Relaxed crystal structures

CaAg11Al (C2/m), relaxed in r2SCAN:
{"group": "C2/m", "cell": {"a": 5.397, "b": 13.416, "c": 7.152, "beta": 110.47}, "sites": [["Ca", "2a", 0, 0, 0], ["Ag", "2c", 0, 0, 0.5], ["Ag", "4e", 0.25, 0.25, 0], ["Ag", "8j", 0.0957, 0.3929, 0.2203], ["Ag", "8j", 0.1705, 0.1751, 0.3539], ["Al", "2d", 0, 0.5, 0.5]]}

CaAg5 (P6/mmm), relaxed in r2SCAN:
{"group": "P6/mmm", "cell": {"a": 5.579, "c": 4.622}, "sites": [["Ca", "1a", 0, 0, 0], ["Ag", "2c", "1/3", "2/3", 0], ["Ag", "3g", 0.5, 0, 0.5]]}

CaMgAg4 (F-43m), relaxed in r2SCAN:
{"group": "F-43m", "cell": {"a": 7.901}, "sites": [["Ca", "4a", 0, 0, 0], ["Mg", "4c", 0.25, 0.25, 0.25], ["Ag", "16e", 0.6246, 0.6246, 0.6246]]}

NaCaAg4 (F-43m), relaxed in r2SCAN:
{"group": "F-43m", "cell": {"a": 7.99}, "sites": [["Ca", "4a", 0, 0, 0], ["Na", "4c", 0.25, 0.25, 0.25], ["Ag", "16e", 0.6248, 0.6248, 0.6248]]}

LiCaAg2 (Fm-3m), relaxed in r2SCAN:
{"group": "Fm-3m", "cell": {"a": 6.985}, "sites": [["Ca", "4a", 0, 0, 0], ["Li", "4b", 0.5, 0.5, 0.5], ["Ag", "8c", 0.25, 0.25, 0.25]]}

NaCaAg2 (Fm-3m), relaxed in r2SCAN:
{"group": "Fm-3m", "cell": {"a": 7.225}, "sites": [["Ca", "4a", 0, 0, 0], ["Na", "4b", 0.5, 0.5, 0.5], ["Ag", "8c", 0.25, 0.25, 0.25]]}

CaAg2 (Imma), relaxed in PBEsol:
{"group": "Imma", "cell": {"a": 4.647, "b": 7.147, "c": 8.051}, "sites": [["Ca", "4e", 0, 0.25, 0.5458], ["Ag", "8h", 0, 0.0516, 0.1623]]}

CaAg4Sb2 (R-3m), relaxed in r2SCAN:
{"group": "R-3m", "cell": {"a": 4.72, "c": 24.356}, "sites": [["Ca", "3a", 0, 0, 0], ["Ag", "6c", 0, 0, 0.1429], ["Ag", "6c", 0, 0, 0.4342], ["Sb", "6c", 0, 0, 0.2596]]}

Na3CaAg8 (R3m), relaxed in r2SCAN:
{"group": "R3m", "cell": {"a": 5.621, "c": 27.613}, "sites": [["Ca", "3a", 0, 0, 0], ["Na", "3a", 0, 0, 0.1279], ["Na", "3a", 0, 0, 0.498], ["Na", "3a", 0, 0, 0.6196], ["Ag", "3a", 0, 0, 0.3116], ["Ag", "3a", 0, 0, 0.8118], ["Ag", "9b", 0.5007, 0.4993, 0.0615], ["Ag", "9b", 0.4996, 0.5004, 0.5621]]}

KCaAg10 (P6/mmm), relaxed in r2SCAN:
{"group": "P6/mmm", "cell": {"a": 5.656, "c": 9.2}, "sites": [["Ca", "1a", 0, 0, 0], ["K", "1b", 0, 0, 0.5], ["Ag", "2c", "1/3", "2/3", 0], ["Ag", "2d", "1/3", "2/3", 0.5], ["Ag", "6i", 0.5, 0, 0.2482]]}

BaCaAg10 (P6/mmm), relaxed in PBEsol:
{"group": "P6/mmm", "cell": {"a": 5.637, "c": 9.116}, "sites": [["Ca", "1a", 0, 0, 0], ["Ba", "1b", 0, 0, 0.5], ["Ag", "2c", "1/3", "2/3", 0], ["Ag", "2d", "1/3", "2/3", 0.5], ["Ag", "6i", 0.5, 0, 0.2473]]}

CaAg5 (F-43m), relaxed in PBEsol:
{"group": "F-43m", "cell": {"a": 7.729}, "sites": [["Ca", "4a", 0, 0, 0], ["Ag", "4c", 0.25, 0.25, 0.25], ["Ag", "16e", 0.6246, 0.6246, 0.6246]]}

Li2CaAg4 (I4/mmm), relaxed in r2SCAN:
{"group": "I4/mmm", "cell": {"a": 7.156, "c": 5.24}, "sites": [["Ca", "2a", 0, 0, 0], ["Li", "4d", 0, 0.5, 0.25], ["Ag", "8h", 0.3041, 0.3041, 0]]}

CaAg6 (I4/mmm), relaxed in r2SCAN:
{"group": "I4/mmm", "cell": {"a": 7.112, "c": 5.431}, "sites": [["Ca", "2a", 0, 0, 0], ["Ag", "4d", 0, 0.5, 0.25], ["Ag", "8h", 0.3049, 0.3049, 0]]}

CaCuAg5 (I-4m2), relaxed in PBEsol:
{"group": "I-4m2", "cell": {"a": 6.947, "c": 5.228}, "sites": [["Ca", "2a", 0, 0, 0], ["Cu", "2c", 0, 0.5, 0.25], ["Ag", "2d", 0, 0.5, 0.75], ["Ag", "8g", 0.3031, 0.3031, 0]]}

CaAg5Cd (I-4m2), relaxed in PBEsol:
{"group": "I-4m2", "cell": {"a": 7.071, "c": 5.428}, "sites": [["Ca", "2a", 0, 0, 0], ["Cd", "2c", 0, 0.5, 0.25], ["Ag", "2d", 0, 0.5, 0.75], ["Ag", "8g", 0.3047, 0.3047, 0]]}

CaMgAg5 (I-4m2), relaxed in r2SCAN:
{"group": "I-4m2", "cell": {"a": 7.154, "c": 5.408}, "sites": [["Ca", "2a", 0, 0, 0], ["Mg", "2c", 0, 0.5, 0.25], ["Ag", "2d", 0, 0.5, 0.75], ["Ag", "8g", 0.3045, 0.3045, 0]]}
